Relaxed surfaces of PbTa13W6 (I4/mmm)

Miller indices refer to the conventional cell with roughly a = 3.2 Å, c = 135.5 Å. A slab's termination, or an adsorbate's site, needn't be the most stable one. Unless it was free, the lattice is the bulk crystal's, which may come from another functional.

A (114) slab (10 Pb, 130 Ta and 60 W atoms), relaxed in r2SCAN+rVV10 with the first 86 atoms held:
200
Lattice="4.5759 0 0 2.2879 67.8369 0 0 0 28.3874" pbc="T T F"
W 4.576 30.857 11.746
Pb 4.576 65.674 11.806
Ta 2.288 32.427 11.852
Pb 2.288 0.928 12.015
Ta 4.576 34.175 11.97
W 2.288 35.745 12.076
Ta 4.576 2.996 12.155
Ta 4.576 37.314 12.182
Ta 2.288 4.693 12.27
Ta 2.288 39.062 12.3
W 4.576 6.246 12.375
W 4.576 40.631 12.407
Ta 2.288 7.848 12.483
Ta 2.288 42.2 12.513
Ta 4.576 9.585 12.601
Ta 4.576 43.948 12.631
W 2.288 11.156 12.707
W 2.288 45.517 12.737
Ta 4.576 12.729 12.813
Ta 4.576 47.085 12.843
Ta 2.288 14.475 12.931
W 4.576 16.044 13.037
Ta 2.288 48.833 12.961
Ta 2.288 17.615 13.144
W 4.576 50.404 13.067
Ta 2.288 51.973 13.173
Ta 4.576 19.363 13.262
Ta 4.576 53.719 13.291
W 2.288 20.931 13.368
W 2.288 55.292 13.398
Ta 4.576 22.5 13.474
Ta 4.576 56.863 13.504
Ta 2.288 24.248 13.592
Ta 2.288 58.6 13.621
W 4.576 25.816 13.698
W 4.576 60.201 13.73
Ta 2.288 27.386 13.804
Ta 2.288 61.755 13.835
Ta 4.576 29.134 13.922
Ta 4.576 63.452 13.949
W 2.288 30.703 14.028
Ta 4.576 32.273 14.135
Pb 2.288 65.52 14.089
Pb 4.576 0.774 14.298
Ta 2.288 34.021 14.253
Ta 2.288 2.842 14.438
W 4.576 35.591 14.359
Ta 2.288 37.16 14.465
Ta 4.576 4.539 14.553
Ta 4.576 38.907 14.583
W 2.288 6.092 14.658
W 2.288 40.477 14.689
Ta 4.576 7.694 14.766
Ta 4.576 42.046 14.795
Ta 2.288 9.431 14.883
Ta 2.288 43.793 14.913
W 4.576 11.001 14.99
W 4.576 45.363 15.02
Ta 2.288 12.574 15.096
Ta 2.288 46.931 15.126
Ta 4.576 14.32 15.214
Ta 4.576 48.679 15.244
W 2.288 15.89 15.32
W 2.288 50.249 15.35
Ta 4.576 17.461 15.426
Ta 2.288 19.208 15.544
Ta 4.576 51.819 15.456
Ta 2.288 53.565 15.574
W 4.576 20.776 15.651
W 4.576 55.138 15.68
Ta 2.288 22.346 15.757
Ta 2.288 56.708 15.787
Ta 4.576 24.094 15.875
Ta 4.576 58.446 15.904
W 2.288 25.662 15.981
W 2.288 60.047 16.012
Ta 4.576 27.232 16.087
Ta 4.576 61.601 16.117
Ta 2.288 28.98 16.205
Ta 2.288 63.297 16.232
W 4.576 30.548 16.311
Ta 2.288 32.118 16.417
Pb 4.576 65.365 16.372
Ta 4.576 33.867 16.536
Pb 2.288 0.62 16.581
W 2.288 35.436 16.642
Pb 2.288 2.428 6.462
Ta 4.576 3.83 7.415
Ta 2.288 5.274 7.742
W 4.576 6.749 7.888
Ta 2.288 8.304 7.96
Ta 4.576 9.969 8.114
W 2.288 11.506 8.218
Ta 4.576 13.046 8.311
Ta 2.288 14.821 8.438
W 4.576 16.358 8.545
Ta 2.288 17.896 8.648
Ta 4.576 19.701 8.771
W 2.288 21.238 8.874
Ta 4.576 22.775 8.979
Ta 2.288 24.585 9.102
W 4.576 26.122 9.204
Ta 2.288 27.658 9.309
Pb 4.576 1.552 9.407
Ta 4.576 29.469 9.432
W 2.288 31.006 9.532
Ta 4.576 32.545 9.642
Ta 2.288 3.288 9.772
Ta 2.288 34.354 9.764
W 4.576 35.894 9.861
Ta 4.576 4.909 9.986
Ta 2.288 37.433 9.972
W 2.288 6.495 10.113
Ta 4.576 39.241 10.094
Ta 4.576 8.069 10.236
W 2.288 40.781 10.191
Ta 2.288 9.768 10.348
Ta 4.576 42.319 10.302
W 4.576 11.343 10.432
Ta 2.288 44.127 10.425
Ta 2.288 12.915 10.541
W 4.576 45.668 10.521
Ta 2.288 47.206 10.632
Ta 4.576 14.63 10.657
W 2.288 16.208 10.756
Ta 4.576 49.014 10.756
Ta 4.576 17.785 10.866
W 2.288 50.558 10.854
Ta 2.288 19.508 10.982
Ta 4.576 52.097 10.965
W 4.576 21.088 11.085
Ta 2.288 53.899 11.085
Ta 2.288 22.666 11.194
W 4.576 55.448 11.187
Ta 4.576 24.393 11.31
Ta 2.288 56.994 11.298
W 2.288 25.972 11.415
Ta 4.576 58.743 11.398
Ta 4.576 27.55 11.524
W 2.288 60.332 11.521
Ta 2.288 29.277 11.64
Ta 4.576 61.809 11.61
Ta 2.288 63.426 11.822
Ta 4.576 2.867 16.565
Ta 4.576 37.017 16.748
Ta 2.288 4.484 16.777
W 4.576 5.962 16.866
Ta 2.288 38.743 16.864
Ta 2.288 7.55 16.989
W 4.576 40.321 16.972
Ta 4.576 9.299 17.09
Ta 2.288 41.901 17.077
W 2.288 10.845 17.2
Ta 4.576 43.627 17.193
Ta 4.576 12.395 17.302
W 2.288 45.206 17.302
Ta 2.288 14.196 17.423
Ta 4.576 46.786 17.406
W 4.576 15.736 17.533
Ta 2.288 48.508 17.522
Ta 2.288 17.28 17.631
W 4.576 50.086 17.632
Ta 2.288 51.664 17.731
Ta 4.576 19.088 17.755
Ta 4.576 53.379 17.847
W 2.288 20.625 17.866
Ta 4.576 22.166 17.962
W 2.288 54.95 17.955
Ta 4.576 56.525 18.039
Ta 2.288 23.974 18.085
W 4.576 25.513 18.196
Ta 2.288 58.224 18.151
Ta 2.288 27.052 18.293
W 4.576 59.799 18.274
Ta 4.576 28.861 18.416
Ta 2.288 61.385 18.401
W 2.288 30.4 18.527
Ta 4.576 31.939 18.623
Ta 4.576 63.005 18.615
Ta 2.288 33.749 18.746
W 4.576 35.288 18.855
Ta 2.288 36.825 18.955
Pb 2.288 64.742 18.98
Ta 4.576 38.635 19.079
W 2.288 40.171 19.184
Ta 4.576 41.709 19.285
Ta 2.288 43.519 19.408
W 4.576 45.056 19.514
Ta 2.288 46.592 19.616
Ta 4.576 48.398 19.739
W 2.288 49.935 19.843
Ta 4.576 51.472 19.949
Ta 2.288 53.248 20.076
W 4.576 54.788 20.169
Ta 2.288 56.325 20.274
Ta 4.576 57.99 20.427
W 2.288 59.544 20.5
Ta 4.576 61.02 20.646
Ta 2.288 62.464 20.972
Pb 4.576 63.866 21.925

A (116) slab (10 Pb, 130 Ta and 60 W atoms), relaxed in r2SCAN+rVV10 with the first 124 atoms held:
200
Lattice="4.5759 0 0 0 68.0295 0 0 0 30.5212" pbc="T T F"
W 2.288 20.564 11.749
Ta 0 43.592 11.785
Ta 0 22.129 11.908
W 2.288 45.157 11.943
Pb 0 0.387 12.003
Ta 2.288 23.872 12.084
Ta 0 46.721 12.102
Ta 2.288 2.449 12.212
W 0 25.436 12.243
Ta 2.288 48.464 12.279
Ta 0 4.141 12.383
Ta 2.288 27.001 12.402
W 0 50.03 12.438
W 2.288 5.69 12.54
Ta 0 28.744 12.579
Ta 2.288 51.595 12.596
Ta 0 7.287 12.702
W 2.288 30.308 12.737
Ta 0 53.336 12.773
Ta 2.288 9.02 12.878
Ta 0 31.873 12.896
W 2.288 54.905 12.932
W 0 10.585 13.037
Ta 2.288 33.617 13.073
Ta 0 56.471 13.091
Ta 2.288 12.154 13.196
W 0 35.182 13.232
Ta 2.288 58.203 13.266
Ta 0 13.895 13.372
Ta 2.288 36.747 13.39
W 0 59.8 13.428
W 2.288 15.46 13.531
Ta 0 38.489 13.567
Ta 2.288 61.349 13.585
Ta 0 17.026 13.69
W 2.288 40.055 13.726
Ta 0 63.041 13.757
Ta 2.288 18.769 13.867
Ta 0 41.619 13.884
W 0 20.333 14.025
Pb 2.288 65.103 13.966
Ta 2.288 43.361 14.061
Ta 2.288 21.898 14.184
W 0 44.927 14.22
Pb 2.288 0.156 14.279
Ta 0 23.641 14.361
Ta 2.288 46.49 14.378
Ta 0 2.218 14.488
W 2.288 25.205 14.519
Ta 0 48.233 14.555
Ta 2.288 3.91 14.659
Ta 0 26.77 14.678
W 2.288 49.799 14.714
W 0 5.459 14.817
Ta 2.288 28.513 14.855
Ta 0 51.365 14.873
Ta 2.288 7.056 14.979
W 0 30.077 15.013
Ta 2.288 53.105 15.049
Ta 0 8.789 15.154
Ta 2.288 31.643 15.172
W 0 54.674 15.208
W 2.288 10.354 15.313
Ta 0 33.386 15.349
Ta 2.288 56.24 15.367
Ta 0 11.923 15.472
W 2.288 34.951 15.508
Ta 0 57.972 15.543
Ta 2.288 13.664 15.649
Ta 0 36.516 15.666
W 2.288 59.569 15.705
W 0 15.229 15.807
Ta 2.288 38.259 15.843
Ta 0 61.119 15.862
Ta 2.288 16.795 15.966
W 0 39.824 16.002
Ta 2.288 62.81 16.033
Ta 0 18.538 16.143
Ta 2.288 41.388 16.161
Pb 0 64.873 16.242
W 2.288 20.102 16.302
Ta 0 43.131 16.337
Ta 0 21.667 16.46
W 2.288 44.696 16.496
Ta 2.288 23.41 16.637
Pb 0 67.955 16.555
Ta 0 46.26 16.655
Ta 2.288 1.987 16.764
W 0 24.974 16.796
Ta 2.288 48.002 16.831
Ta 0 3.679 16.936
Ta 2.288 26.539 16.954
W 0 49.569 16.99
W 2.288 5.228 17.093
Ta 0 28.282 17.131
Ta 2.288 51.134 17.149
Ta 0 6.825 17.255
W 2.288 29.846 17.29
Ta 0 52.875 17.325
Ta 2.288 8.558 17.43
Ta 0 31.412 17.448
W 2.288 54.443 17.484
W 0 10.124 17.589
Ta 2.288 33.155 17.625
Ta 0 56.009 17.643
Ta 2.288 11.692 17.748
W 0 34.721 17.784
Ta 2.288 57.742 17.819
Ta 0 13.433 17.925
Ta 2.288 36.285 17.943
W 0 59.338 17.981
W 2.288 14.998 18.084
Ta 0 38.028 18.119
Ta 2.288 60.888 18.138
Ta 0 16.565 18.242
W 2.288 39.593 18.278
Ta 0 62.58 18.31
Ta 2.288 18.307 18.419
Ta 0 41.157 18.437
Pb 2.288 64.642 18.519
W 0 19.871 18.578
Ta 2.288 42.9 18.613
Ta 2.288 21.436 18.737
W 0 44.465 18.772
Pb 0 2.099 6.502
Ta 2.288 3.489 7.473
Ta 0 4.917 7.863
W 2.288 6.386 8.064
Ta 0 7.928 8.188
Ta 2.288 9.573 8.401
W 0 11.102 8.559
Ta 2.288 12.635 8.704
Ta 0 14.396 8.892
W 2.288 15.928 9.05
Ta 0 17.46 9.204
Pb 2.288 1.184 9.421
Ta 2.288 19.259 9.389
W 0 20.789 9.542
Ta 2.288 22.323 9.703
Ta 0 2.876 9.816
Ta 0 24.126 9.886
W 2.288 25.662 10.035
Ta 2.288 4.463 10.096
Ta 0 27.195 10.197
W 0 6.034 10.284
Ta 2.288 28.999 10.38
Ta 2.288 7.597 10.465
W 0 30.534 10.529
Ta 0 9.288 10.633
Ta 2.288 32.068 10.691
W 2.288 10.856 10.769
Ta 0 12.422 10.932
Ta 0 33.872 10.875
W 2.288 35.407 11.023
Ta 2.288 14.13 11.103
Ta 0 36.942 11.185
W 0 15.702 11.256
Ta 2.288 17.273 11.417
Ta 2.288 38.745 11.367
W 0 40.284 11.512
Ta 0 18.99 11.59
Ta 2.288 41.819 11.668
Ta 0 23.21 18.853
Ta 2.288 46.039 18.931
W 2.288 24.744 19.01
Ta 0 47.756 19.104
Ta 0 26.284 19.154
Ta 2.288 28.087 19.336
W 2.288 49.327 19.265
Ta 0 50.899 19.418
W 0 29.622 19.499
Ta 2.288 31.157 19.647
Ta 2.288 52.607 19.59
Ta 0 32.961 19.83
W 0 54.173 19.752
Ta 2.288 55.741 19.889
W 2.288 34.495 19.993
Ta 0 36.03 20.141
Ta 0 57.431 20.056
W 2.288 58.995 20.237
Ta 2.288 37.833 20.325
Ta 0 60.566 20.425
W 0 39.367 20.487
Ta 2.288 40.902 20.635
Ta 2.288 62.153 20.705
Ta 0 42.705 20.818
W 2.288 44.239 20.979
Ta 0 45.77 21.132
Pb 0 63.844 21.1
Ta 2.288 47.568 21.317
W 0 49.1 21.471
Ta 2.288 50.633 21.629
Ta 0 52.394 21.817
W 2.288 53.926 21.962
Ta 0 55.456 22.12
Ta 2.288 57.1 22.334
W 0 58.643 22.457
Ta 2.288 60.112 22.658
Ta 0 61.54 23.048
Pb 2.288 62.93 24.019
